Relaxed structures from a DFT study of Co on Mo's site in free-standing monolayer 2H-MoTe2

They can include metastable forms and reference structures, such as a clean host or a free molecule. Learned potentials proposed many of the starting structures, and made any amorphous part.

A slab (CoMo35Te72, charge +2, net moment 1 μB), relaxed in r2SCAN+rVV10:
108
Lattice="21.2375 0 0 -10.6187 18.3922 0 0 0 20" pbc="T T F"
Te 7.099 2.047 8.211
Te 10.626 2.049 8.197
Te 14.154 2.045 8.199
Te 17.687 2.041 8.175
Te 3.588 2.072 8.16
Te -1.758 5.091 8.18
Te 1.779 5.118 8.162
Te 5.322 5.125 8.21
Te 8.859 5.115 8.2
Te 12.393 5.112 8.204
Te 15.931 5.104 8.213
Te -3.544 8.163 8.208
Te -0.001 8.156 8.223
Te 3.545 8.173 8.202
Te 7.088 8.178 8.197
Te 10.623 8.177 8.204
Te 14.156 8.174 8.194
Te -5.322 11.241 8.208
Te -1.777 11.236 8.199
Te 1.764 11.235 8.203
Te 5.308 11.234 8.206
Te 8.848 11.235 8.199
Te 12.385 11.246 8.213
Te -7.089 14.325 8.18
Te -3.557 14.314 8.223
Te -0.007 14.303 8.203
Te 3.531 14.3 8.206
Te 7.061 14.29 8.193
Te 10.611 14.297 8.175
Te -5.297 17.374 8.162
Te -1.768 17.377 8.202
Te 1.764 17.373 8.206
Te 5.287 17.362 8.193
Te 8.847 17.37 8.277
Te 0.039 1.938 8.368
Te -8.921 17.457 8.368
Mo 10.617 0.012 10.001
Mo 14.161 0.007 10.001
Mo 17.656 0.016 10.001
Mo 3.664 0.082 10
Mo 15.934 3.043 10.001
Mo 1.902 3.133 10
Mo 5.318 3.071 10
Mo 8.867 3.073 10
Mo 12.394 3.065 10.001
Mo 19.405 3.078 10.001
Mo -3.513 6.107 10.001
Mo 0.01 6.07 10
Mo 3.524 6.126 10
Mo 7.094 6.143 10
Mo 10.624 6.134 10
Mo 14.161 6.139 10.001
Mo -1.782 9.194 10.001
Mo 1.781 9.192 10
Mo 5.319 9.188 10.001
Mo 8.851 9.201 10.001
Mo 12.396 9.195 10.001
Mo 15.913 9.188 10.001
Mo -7.087 12.297 10.001
Mo -3.548 12.252 10.001
Mo -0.009 12.256 10.001
Mo 3.536 12.257 10.001
Mo 7.086 12.261 10.001
Mo 10.602 12.278 10.001
Mo -1.768 15.339 10.001
Mo 1.764 15.327 10.001
Mo 5.311 15.328 10.001
Mo 8.842 15.283 10.001
Mo 12.368 15.267 10
Mo -5.357 15.366 10.001
Co 10.457 18.299 10
Mo -3.552 18.381 10
Te 0.039 1.938 11.632
Te -8.921 17.457 11.633
Te 8.849 17.371 11.724
Te 7.099 2.047 11.79
Te 10.626 2.05 11.804
Te 14.154 2.045 11.802
Te 17.687 2.041 11.827
Te 3.588 2.072 11.84
Te -1.758 5.091 11.821
Te 1.779 5.118 11.839
Te 5.322 5.125 11.79
Te 8.859 5.115 11.801
Te 12.393 5.112 11.798
Te 15.931 5.104 11.788
Te -3.544 8.163 11.794
Te -0.001 8.156 11.778
Te 3.545 8.173 11.799
Te 7.088 8.178 11.804
Te 10.624 8.177 11.797
Te 14.157 8.174 11.808
Te -5.321 11.241 11.794
Te -1.777 11.236 11.802
Te 1.764 11.235 11.798
Te 5.308 11.234 11.795
Te 8.848 11.235 11.802
Te 12.385 11.246 11.788
Te -7.089 14.325 11.821
Te -3.557 14.314 11.778
Te -0.007 14.303 11.798
Te 3.531 14.3 11.796
Te 7.061 14.29 11.809
Te 10.611 14.297 11.827
Te -5.297 17.374 11.839
Te -1.768 17.377 11.799
Te 1.764 17.373 11.795
Te 5.287 17.362 11.809

A slab (CoMo35Te72, charge +2, net moment 3 μB), relaxed in r2SCAN+rVV10:
108
Lattice="21.2375 0 0 -10.6187 18.3922 0 0 0 20" pbc="T T F"
Te 3.577 2.05 8.168
Te 7.093 2.046 8.206
Te 14.15 2.044 8.209
Te 10.621 2.051 8.198
Te 17.664 2.054 8.171
Te -1.765 5.101 8.16
Te 1.766 5.099 8.167
Te 5.313 5.119 8.215
Te 8.853 5.116 8.199
Te 12.385 5.118 8.202
Te 15.93 5.121 8.211
Te -3.542 8.17 8.202
Te 0.003 8.152 8.228
Te 3.545 8.17 8.199
Te 7.081 8.183 8.197
Te 10.621 8.185 8.201
Te 14.157 8.182 8.198
Te -5.306 11.241 8.202
Te -1.766 11.233 8.199
Te 1.769 11.235 8.199
Te 5.312 11.24 8.199
Te 8.851 11.252 8.212
Te 12.389 11.25 8.204
Te -7.065 14.308 8.192
Te -3.534 14.303 8.21
Te 0.003 14.301 8.199
Te 3.542 14.303 8.218
Te 7.067 14.311 8.183
Te 10.622 14.317 8.182
Te -5.272 17.363 8.174
Te -1.758 17.369 8.201
Te 1.763 17.373 8.202
Te 5.278 17.362 8.16
Te -8.848 17.409 8.306
Te 8.854 17.412 8.328
Te 0.001 1.889 8.401
Mo 3.657 0.047 10
Mo 10.618 0.01 10
Mo 17.56 0.05 10
Mo 1.881 3.113 10
Mo 5.312 3.062 10
Mo 8.858 3.073 10
Mo 12.384 3.073 10
Mo 15.926 3.07 10
Mo 19.364 3.123 10
Mo -3.505 6.123 10
Mo -0.004 6.064 10
Mo 3.51 6.128 10
Mo 7.093 6.147 10
Mo 10.615 6.143 10
Mo 14.153 6.144 10
Mo -1.783 9.193 10
Mo 1.791 9.195 10
Mo 5.312 9.199 10
Mo 8.848 9.198 10
Mo 12.393 9.206 10
Mo 15.924 9.197 10
Mo 3.543 12.245 10
Mo -7.076 12.269 10
Mo -3.532 12.254 10
Mo 0.001 12.258 10
Mo 7.07 12.282 10
Mo 10.626 12.292 10
Mo -5.312 15.344 10
Mo -1.76 15.325 10
Mo 1.763 15.331 10
Mo 8.835 15.272 10
Mo 12.401 15.294 10
Mo 5.326 15.356 10
Co 10.641 18.195 10
Mo -3.528 18.384 10
Mo 3.546 18.375 10
Te 0.001 1.889 11.598
Te -8.848 17.409 11.693
Te 8.855 17.412 11.671
Te 3.577 2.05 11.831
Te 7.093 2.046 11.793
Te 14.15 2.044 11.791
Te 10.621 2.051 11.802
Te 17.665 2.054 11.829
Te -1.765 5.101 11.84
Te 1.766 5.099 11.833
Te 5.312 5.119 11.785
Te 8.853 5.116 11.801
Te 12.385 5.118 11.798
Te 15.93 5.121 11.788
Te -3.542 8.17 11.798
Te 0.003 8.152 11.772
Te 3.545 8.17 11.801
Te 7.081 8.183 11.803
Te 10.621 8.185 11.799
Te 14.157 8.182 11.802
Te -5.306 11.241 11.797
Te -1.766 11.233 11.801
Te 1.769 11.235 11.801
Te 5.313 11.24 11.801
Te 8.851 11.252 11.788
Te 12.389 11.25 11.796
Te -7.065 14.308 11.808
Te -3.534 14.303 11.79
Te 0.003 14.301 11.801
Te 3.542 14.303 11.783
Te 7.067 14.311 11.817
Te 10.622 14.317 11.818
Te -5.272 17.363 11.826
Te -1.758 17.369 11.799
Te 1.763 17.373 11.798
Te 5.278 17.362 11.84

A slab (CoMo35Te72, net moment 1 μB), relaxed in r2SCAN+rVV10:
108
Lattice="21.2375 0 0 -10.6187 18.3922 0 0 0 20" pbc="T T F"
Te 7.099 2.039 8.222
Te 10.627 2.045 8.205
Te 14.161 2.041 8.204
Te 17.698 2.036 8.198
Te 3.597 2.076 8.154
Te -1.755 5.107 8.166
Te 1.778 5.108 8.178
Te 5.316 5.128 8.221
Te 8.858 5.114 8.201
Te 12.397 5.111 8.21
Te 15.941 5.108 8.217
Te -3.538 8.171 8.21
Te 0.004 8.158 8.228
Te 3.542 8.18 8.195
Te 7.085 8.181 8.204
Te 10.625 8.18 8.209
Te 14.162 8.176 8.2
Te -5.311 11.243 8.211
Te -1.773 11.238 8.199
Te 1.762 11.237 8.204
Te 5.303 11.234 8.206
Te 8.848 11.243 8.203
Te 12.395 11.251 8.218
Te -7.074 14.319 8.168
Te -3.552 14.316 8.229
Te -0.007 14.3 8.204
Te 3.524 14.296 8.204
Te 7.048 14.287 8.19
Te 10.612 14.308 8.198
Te 8.81 17.347 8.249
Te -5.307 17.378 8.18
Te -1.764 17.369 8.197
Te 1.762 17.367 8.207
Te 5.278 17.352 8.19
Te 0.034 1.905 8.4
Te -8.953 17.469 8.401
Mo 10.615 0 10.001
Mo 3.657 0.114 10.001
Mo 1.928 3.111 10
Mo 5.318 3.07 10
Mo 8.871 3.076 10.001
Mo 12.398 3.062 10
Mo 15.932 3.052 10
Mo 19.421 3.128 9.999
Mo -3.503 6.121 10.001
Mo 0 6.079 10
Mo 7.1 6.144 10
Mo 10.623 6.133 10.001
Mo 14.166 6.141 10.001
Mo 3.517 6.155 10
Mo -1.776 9.203 10.001
Mo 1.787 9.199 10
Mo 5.307 9.193 9.999
Mo 8.851 9.206 10
Mo 12.401 9.197 10.001
Mo 15.922 9.193 10.002
Mo -7.069 12.298 10.002
Mo -3.537 12.252 10.002
Mo -0.008 12.257 10.001
Mo 3.531 12.257 9.999
Mo 7.072 12.261 9.999
Mo 10.609 12.27 10
Mo -1.759 15.34 10.001
Mo 1.762 15.321 10
Mo 5.296 15.319 9.999
Mo 8.809 15.273 9.999
Mo 12.419 15.254 10.001
Mo -5.354 15.352 10.002
Co 10.376 18.254 9.999
Mo -3.53 18.36 10.001
Mo 3.536 18.387 10
Mo 7.014 18.383 9.999
Te 0.034 1.905 11.598
Te -8.954 17.47 11.599
Te 8.81 17.347 11.749
Te 7.099 2.04 11.779
Te 10.628 2.045 11.796
Te 14.161 2.041 11.796
Te 17.698 2.035 11.801
Te 3.597 2.077 11.846
Te -1.754 5.106 11.834
Te 1.778 5.107 11.821
Te 5.316 5.128 11.779
Te 8.858 5.114 11.799
Te 12.397 5.111 11.792
Te 15.941 5.107 11.784
Te -3.537 8.17 11.792
Te 0.004 8.158 11.773
Te 3.542 8.18 11.804
Te 7.085 8.181 11.796
Te 10.624 8.18 11.792
Te 14.162 8.176 11.803
Te -5.311 11.243 11.793
Te -1.772 11.238 11.803
Te 1.763 11.237 11.796
Te 5.303 11.234 11.792
Te 8.848 11.243 11.796
Te 12.394 11.251 11.784
Te -7.075 14.32 11.835
Te -3.551 14.317 11.774
Te -0.006 14.3 11.797
Te 3.525 14.296 11.795
Te 7.048 14.287 11.808
Te 10.611 14.309 11.802
Te -5.307 17.378 11.822
Te -1.763 17.37 11.805
Te 1.762 17.367 11.793
Te 5.279 17.352 11.808

A slab (CoMo35Te72, net moment 3 μB), relaxed in r2SCAN+rVV10:
108
Lattice="21.2375 0 0 -10.6187 18.3922 0 0 0 20" pbc="T T F"
Te 7.083 2.039 8.213
Te 10.619 2.044 8.202
Te 14.157 2.037 8.213
Te 17.691 2.049 8.195
Te 3.553 2.051 8.187
Te -1.767 5.139 8.169
Te 1.769 5.132 8.177
Te 5.307 5.114 8.213
Te 8.849 5.109 8.206
Te 12.391 5.108 8.208
Te 15.933 5.114 8.212
Te -3.541 8.18 8.205
Te 0.002 8.176 8.219
Te 3.543 8.18 8.204
Te 7.08 8.174 8.202
Te 10.62 8.175 8.207
Te 14.159 8.174 8.201
Te -5.305 11.236 8.204
Te -1.767 11.241 8.201
Te 1.768 11.241 8.201
Te 5.307 11.235 8.204
Te 8.844 11.241 8.213
Te 12.395 11.24 8.212
Te -7.055 14.294 8.172
Te -3.538 14.305 8.218
Te 0 14.302 8.201
Te 3.54 14.304 8.22
Te 7.056 14.294 8.171
Te 10.621 14.294 8.192
Te -5.291 17.358 8.177
Te -1.764 17.369 8.203
Te 1.764 17.369 8.205
Te 5.286 17.354 8.167
Te -8.889 17.393 8.346
Te -0.002 1.995 8.353
Te 8.896 17.399 8.36
Co 0.021 0.002 10
Mo 3.644 0.029 10
Mo 10.618 0.004 10
Mo 17.576 0.015 10
Mo 1.85 3.143 10
Mo 5.308 3.064 10
Mo 8.856 3.064 10
Mo 12.384 3.061 10
Mo 15.929 3.066 10
Mo 19.398 3.162 10
Mo -3.519 6.139 10
Mo -0.003 6.111 10
Mo 3.522 6.142 10.001
Mo 7.081 6.136 10
Mo 10.619 6.131 10
Mo 14.16 6.137 10
Mo -1.776 9.205 10
Mo 1.779 9.204 10
Mo 5.313 9.194 10.001
Mo 8.845 9.193 10
Mo 12.395 9.193 10
Mo 15.924 9.194 10
Mo 3.537 12.249 10
Mo -7.062 12.274 10
Mo -3.535 12.251 10
Mo 0 12.261 10
Mo 7.062 12.275 10
Mo 10.62 12.263 10
Mo 8.81 15.214 10
Mo 12.429 15.223 10
Mo -5.326 15.335 10
Mo -1.758 15.33 10
Mo 1.758 15.329 10
Mo 5.329 15.339 10
Mo -3.539 18.372 10
Mo 3.543 18.369 10
Te -0.002 1.995 11.648
Te 8.896 17.399 11.639
Te -8.889 17.393 11.654
Te 7.083 2.039 11.788
Te 10.619 2.044 11.799
Te 14.157 2.037 11.788
Te 17.691 2.049 11.805
Te 3.553 2.05 11.814
Te -1.767 5.139 11.832
Te 1.769 5.131 11.824
Te 5.307 5.114 11.788
Te 8.85 5.109 11.794
Te 12.391 5.108 11.793
Te 15.933 5.114 11.788
Te -3.541 8.18 11.796
Te 0.001 8.176 11.782
Te 3.542 8.18 11.798
Te 7.081 8.174 11.799
Te 10.62 8.175 11.793
Te 14.159 8.174 11.799
Te -5.305 11.236 11.796
Te -1.767 11.241 11.8
Te 1.768 11.241 11.799
Te 5.307 11.235 11.797
Te 8.844 11.241 11.787
Te 12.395 11.24 11.788
Te -7.055 14.294 11.828
Te -3.538 14.305 11.782
Te 0 14.302 11.799
Te 3.54 14.304 11.781
Te 7.056 14.295 11.83
Te 10.621 14.295 11.808
Te -5.291 17.358 11.823
Te -1.764 17.369 11.797
Te 1.764 17.369 11.796
Te 5.286 17.354 11.833

A slab (CoMo35Te72, net moment 1 μB), relaxed in r2SCAN+rVV10:
108
Lattice="21.2375 0 0 -10.6187 18.3922 0 0 0 20" pbc="T T F"
Te 3.538 2.035 8.198
Te 7.076 2.04 8.203
Te 10.61 2.044 8.204
Te 14.138 2.038 8.221
Te 17.64 2.076 8.154
Te -1.779 5.109 8.178
Te 1.755 5.105 8.168
Te 5.296 5.106 8.217
Te 8.841 5.11 8.209
Te 12.379 5.113 8.2
Te 15.921 5.127 8.221
Te -3.542 8.18 8.196
Te -0.004 8.158 8.227
Te 3.537 8.17 8.209
Te 7.075 8.175 8.198
Te 10.613 8.179 8.209
Te 14.153 8.18 8.204
Te -5.302 11.233 8.207
Te -1.762 11.236 8.203
Te 1.773 11.238 8.198
Te 5.312 11.242 8.209
Te 12.39 11.242 8.204
Te 8.843 11.25 8.216
Te -7.046 14.285 8.189
Te -3.524 14.296 8.205
Te 0.007 14.3 8.204
Te 3.553 14.316 8.228
Te 7.075 14.319 8.165
Te 10.628 14.306 8.198
Te -5.28 17.352 8.193
Te -1.762 17.367 8.207
Te 1.764 17.369 8.196
Te 5.309 17.378 8.179
Te -8.813 17.344 8.251
Te -0.037 1.913 8.397
Te 8.96 17.471 8.405
Mo 10.623 -0.001 10
Mo 17.583 0.114 10
Mo 1.814 3.125 10
Mo 5.305 3.05 10
Mo 8.838 3.061 10
Mo 12.366 3.076 10
Mo 15.919 3.069 10
Mo 19.307 3.113 10
Mo 0 6.08 10
Mo 3.503 6.12 10
Mo 7.072 6.14 10
Mo 10.614 6.132 10
Mo 14.137 6.143 10
Mo -3.517 6.156 10
Mo -5.307 9.192 10
Mo -1.787 9.198 10
Mo 1.777 9.203 10
Mo 5.315 9.191 10
Mo 8.836 9.196 10
Mo 12.387 9.205 10
Mo -7.072 12.26 10
Mo -3.53 12.257 10
Mo 0.009 12.256 10
Mo 3.537 12.251 10
Mo 7.069 12.297 10
Mo 10.628 12.268 10
Mo -8.804 15.267 10
Mo -5.297 15.317 10
Mo -1.762 15.321 10
Mo 1.759 15.34 10
Mo 8.818 15.251 10
Mo 5.356 15.351 10
Co -10.369 18.271 10
Mo -7.019 18.383 10
Mo -3.536 18.387 10
Mo 3.53 18.359 10
Te -0.037 1.913 11.603
Te 8.96 17.471 11.595
Te -8.813 17.345 11.748
Te 3.538 2.035 11.802
Te 7.076 2.04 11.797
Te 10.61 2.044 11.795
Te 14.138 2.038 11.779
Te 17.64 2.076 11.846
Te -1.779 5.109 11.822
Te 1.755 5.105 11.832
Te 5.296 5.106 11.783
Te 8.841 5.11 11.791
Te 12.379 5.113 11.8
Te 15.921 5.127 11.779
Te -3.542 8.18 11.804
Te -0.004 8.158 11.772
Te 3.537 8.17 11.791
Te 7.075 8.175 11.802
Te 10.613 8.179 11.791
Te 14.153 8.18 11.796
Te -5.302 11.233 11.793
Te -1.762 11.236 11.796
Te 1.773 11.238 11.802
Te 5.312 11.242 11.791
Te 12.39 11.242 11.796
Te 8.843 11.25 11.784
Te -7.046 14.285 11.811
Te -3.524 14.296 11.795
Te 0.007 14.3 11.796
Te 3.553 14.316 11.772
Te 7.075 14.319 11.835
Te 10.628 14.306 11.802
Te -5.28 17.352 11.807
Te -1.762 17.367 11.793
Te 1.764 17.369 11.804
Te 5.309 17.378 11.821

A slab (CoMo35Te72, charge +1, net moment 2 μB), relaxed in r2SCAN+rVV10:
108
Lattice="21.2375 0 0 -10.6187 18.3922 0 0 0 20" pbc="T T F"
Te 7.09 2.047 8.211
Te 14.146 2.047 8.212
Te 3.575 2.054 8.172
Te 10.618 2.05 8.198
Te 17.662 2.053 8.173
Te -1.768 5.102 8.17
Te 1.767 5.101 8.17
Te 5.311 5.121 8.21
Te 8.85 5.117 8.204
Te 12.385 5.117 8.204
Te 15.925 5.121 8.21
Te -3.544 8.17 8.205
Te -0.001 8.152 8.224
Te 3.542 8.17 8.204
Te 7.082 8.181 8.199
Te 10.618 8.183 8.204
Te 14.153 8.181 8.199
Te -5.311 11.239 8.205
Te -1.769 11.233 8.201
Te 1.767 11.233 8.201
Te 5.309 11.238 8.205
Te 8.848 11.249 8.208
Te 12.388 11.249 8.208
Te -7.067 14.308 8.187
Te -3.538 14.304 8.216
Te -0.001 14.299 8.201
Te 3.537 14.304 8.216
Te 7.066 14.307 8.187
Te 10.618 14.314 8.19
Te -5.275 17.361 8.17
Te -1.761 17.372 8.203
Te 1.76 17.372 8.203
Te 5.274 17.36 8.17
Te -8.852 17.412 8.321
Te 8.849 17.411 8.32
Te -0.001 1.888 8.399
Mo 10.618 0.011 10
Mo 17.568 0.05 10
Mo 3.669 0.051 10
Mo 1.87 3.112 10
Mo 5.311 3.071 10
Mo 8.858 3.072 10
Mo 12.378 3.071 10
Mo 15.925 3.072 10
Mo 19.367 3.114 10
Mo -3.519 6.123 10
Mo -0.001 6.07 10
Mo 3.517 6.124 10
Mo 7.083 6.143 10
Mo 10.618 6.14 10
Mo 14.154 6.143 10
Mo -1.78 9.193 10
Mo 1.779 9.193 10
Mo 5.315 9.193 10
Mo 8.846 9.203 10
Mo 12.39 9.203 10
Mo 15.92 9.194 10
Mo -7.076 12.278 10
Mo -3.539 12.251 10
Mo -0.001 12.256 10
Mo 3.537 12.252 10
Mo 7.074 12.278 10
Mo 10.618 12.281 10
Mo -5.322 15.346 10
Mo -1.761 15.33 10
Mo 1.76 15.33 10
Mo 5.321 15.345 10
Mo 8.829 15.285 10
Mo 12.407 15.286 10
Co 10.616 18.197 10.001
Mo -3.538 18.38 10
Mo 3.538 18.38 10
Te 0 1.888 11.601
Te -8.852 17.413 11.679
Te 8.849 17.411 11.681
Te 7.09 2.047 11.789
Te 14.146 2.047 11.789
Te 3.575 2.054 11.828
Te 10.618 2.05 11.802
Te 17.662 2.054 11.827
Te -1.768 5.102 11.83
Te 1.767 5.101 11.83
Te 5.311 5.121 11.79
Te 8.85 5.117 11.796
Te 12.385 5.117 11.796
Te 15.925 5.121 11.79
Te -3.544 8.171 11.795
Te -0.001 8.152 11.776
Te 3.542 8.17 11.795
Te 7.082 8.181 11.801
Te 10.618 8.183 11.796
Te 14.153 8.181 11.801
Te -5.311 11.239 11.795
Te -1.769 11.233 11.798
Te 1.767 11.233 11.798
Te 5.309 11.238 11.795
Te 8.848 11.249 11.791
Te 12.388 11.249 11.792
Te -7.067 14.308 11.813
Te -3.538 14.304 11.784
Te -0.001 14.299 11.798
Te 3.537 14.304 11.784
Te 7.065 14.307 11.813
Te 10.618 14.314 11.81
Te -5.275 17.361 11.83
Te -1.761 17.372 11.797
Te 1.76 17.372 11.797
Te 5.274 17.36 11.83

A slab (CoMo35Te72, charge +1), relaxed in r2SCAN+rVV10:
108
Lattice="21.2375 0 0 -10.6187 18.3922 0 0 0 20" pbc="T T F"
Te 7.102 2.042 8.22
Te 10.627 2.046 8.203
Te 14.154 2.041 8.199
Te 17.688 2.038 8.181
Te 3.602 2.08 8.154
Te -1.752 5.082 8.178
Te 1.782 5.11 8.171
Te 5.319 5.13 8.219
Te 8.859 5.115 8.198
Te 12.394 5.111 8.207
Te 15.935 5.101 8.219
Te -3.542 8.162 8.21
Te 0.001 8.152 8.229
Te 3.542 8.179 8.196
Te 7.085 8.18 8.203
Te 10.623 8.178 8.207
Te 14.158 8.174 8.195
Te -5.321 11.244 8.21
Te -1.778 11.235 8.198
Te 1.761 11.236 8.204
Te 5.303 11.235 8.207
Te 8.844 11.237 8.199
Te 12.385 11.25 8.218
Te -7.094 14.334 8.178
Te -3.559 14.317 8.229
Te -0.008 14.3 8.204
Te 3.528 14.299 8.205
Te 7.056 14.289 8.195
Te 10.608 14.299 8.18
Te -5.303 17.381 8.171
Te -1.764 17.37 8.196
Te 1.762 17.368 8.207
Te 5.284 17.359 8.195
Te 8.842 17.366 8.27
Te 0.051 1.916 8.383
Te -8.935 17.478 8.382
Mo 10.615 0.002 10.001
Mo 14.155 0.002 10.001
Mo 17.654 0.008 10.001
Mo 3.664 0.111 10
Mo 15.93 3.037 10.001
Mo 1.928 3.118 10
Mo 5.319 3.071 10
Mo 8.872 3.078 10
Mo 12.399 3.063 10.001
Mo 19.405 3.078 10.001
Mo -3.504 6.105 10.001
Mo 0.005 6.065 10
Mo 7.102 6.144 10
Mo 10.621 6.132 10.001
Mo 14.161 6.14 10.001
Mo 3.517 6.15 10
Mo -1.781 9.197 10
Mo 1.786 9.195 10
Mo 5.309 9.192 10
Mo 8.851 9.206 10.001
Mo 12.398 9.194 10.001
Mo 15.915 9.188 10.001
Mo -7.084 12.305 10.001
Mo -3.545 12.251 10
Mo -0.012 12.255 10
Mo 3.532 12.259 10.001
Mo 7.079 12.258 10.001
Mo 10.595 12.277 10.001
Mo -1.763 15.342 10
Mo 1.764 15.322 10.001
Mo 5.303 15.323 10.001
Mo 8.833 15.284 10.001
Mo 12.367 15.266 10
Mo -5.364 15.365 10
Co 10.418 18.276 10.001
Mo -3.535 18.363 10
Te 0.051 1.916 11.618
Te -8.934 17.479 11.618
Te 8.842 17.366 11.732
Te 7.102 2.042 11.781
Te 10.627 2.046 11.798
Te 14.154 2.041 11.802
Te 17.688 2.038 11.821
Te 3.601 2.079 11.846
Te -1.752 5.083 11.823
Te 1.782 5.11 11.829
Te 5.319 5.13 11.781
Te 8.858 5.114 11.803
Te 12.394 5.111 11.794
Te 15.935 5.101 11.783
Te -3.542 8.162 11.791
Te 0.001 8.152 11.772
Te 3.542 8.179 11.805
Te 7.085 8.18 11.798
Te 10.623 8.178 11.794
Te 14.158 8.174 11.806
Te -5.321 11.245 11.791
Te -1.778 11.235 11.803
Te 1.761 11.236 11.797
Te 5.303 11.234 11.794
Te 8.844 11.237 11.802
Te 12.385 11.25 11.783
Te -7.093 14.334 11.823
Te -3.559 14.317 11.772
Te -0.008 14.3 11.797
Te 3.528 14.299 11.797
Te 7.056 14.288 11.807
Te 10.609 14.299 11.821
Te -5.303 17.381 11.829
Te -1.765 17.37 11.805
Te 1.762 17.368 11.794
Te 5.284 17.359 11.806

A slab (CoMo35Te72, charge +1, net moment 4 μB), relaxed in r2SCAN+rVV10:
108
Lattice="21.2375 0 0 -10.6187 18.3922 0 0 0 20" pbc="T T F"
Te 3.556 2.049 8.2
Te 7.087 2.04 8.211
Te 10.621 2.047 8.195
Te 14.154 2.038 8.212
Te 17.688 2.051 8.197
Te -1.77 5.147 8.158
Te 1.764 5.141 8.154
Te 5.306 5.119 8.21
Te 8.848 5.11 8.207
Te 12.389 5.11 8.206
Te 15.931 5.116 8.211
Te -3.547 8.182 8.203
Te -0.003 8.176 8.223
Te 3.541 8.179 8.207
Te 7.08 8.175 8.195
Te 10.618 8.176 8.206
Te 14.156 8.172 8.196
Te -5.308 11.233 8.204
Te -1.768 11.243 8.198
Te 1.764 11.243 8.196
Te 5.307 11.237 8.206
Te 8.84 11.24 8.211
Te 12.395 11.236 8.211
Te -7.049 14.288 8.159
Te -3.542 14.307 8.223
Te -0.001 14.303 8.197
Te 3.537 14.307 8.223
Te 7.049 14.295 8.155
Te 10.623 14.291 8.199
Te -5.28 17.353 8.157
Te -1.764 17.373 8.205
Te 1.761 17.373 8.203
Te 5.278 17.353 8.158
Te -8.868 17.382 8.336
Te -0.001 2.011 8.36
Te 8.879 17.391 8.365
Mo 3.675 0.002 10
Mo 10.618 0.014 10
Mo 17.554 0.011 10
Mo 5.316 3.071 10
Mo 8.86 3.06 10
Mo 12.381 3.062 10
Mo 15.925 3.068 10
Mo 1.858 3.186 10
Mo 19.39 3.185 10
Mo -3.516 6.14 10
Mo 0 6.097 10
Mo 3.51 6.127 10
Mo 7.077 6.144 10
Mo 10.619 6.132 10
Mo 14.158 6.14 10
Mo -1.785 9.207 10
Mo 1.778 9.211 10
Mo 5.319 9.192 10
Mo 8.839 9.192 10
Mo 12.398 9.191 10
Mo 15.916 9.191 10
Mo -3.538 12.247 10
Mo 3.532 12.247 10
Mo -7.065 12.281 10
Mo -0.001 12.263 10
Mo 7.066 12.289 10
Mo 10.618 12.256 10
Mo -8.783 15.213 10
Mo 8.792 15.191 10
Mo -5.345 15.348 10
Mo -1.756 15.332 10
Mo 1.753 15.334 10
Mo 5.337 15.344 10
Co -10.577 18.376 10
Mo -3.552 18.371 10
Mo 3.545 18.368 10
Te -0.002 2.011 11.639
Te 8.88 17.391 11.635
Te -8.868 17.382 11.664
Te 3.556 2.049 11.8
Te 7.087 2.04 11.789
Te 10.621 2.047 11.805
Te 14.154 2.038 11.788
Te 17.688 2.051 11.804
Te -1.77 5.147 11.842
Te 1.764 5.141 11.846
Te 5.306 5.119 11.79
Te 8.848 5.11 11.793
Te 12.389 5.11 11.795
Te 15.931 5.116 11.789
Te -3.547 8.182 11.797
Te -0.003 8.176 11.777
Te 3.541 8.178 11.793
Te 7.08 8.175 11.806
Te 10.618 8.176 11.794
Te 14.156 8.172 11.805
Te -5.308 11.233 11.797
Te -1.769 11.243 11.802
Te 1.764 11.243 11.804
Te 5.307 11.237 11.794
Te 8.84 11.24 11.789
Te 12.396 11.236 11.789
Te -7.049 14.288 11.841
Te -3.542 14.307 11.777
Te -0.001 14.303 11.803
Te 3.537 14.307 11.777
Te 7.049 14.295 11.846
Te 10.624 14.291 11.801
Te -5.28 17.353 11.843
Te -1.764 17.373 11.795
Te 1.761 17.373 11.797
Te 5.278 17.352 11.843
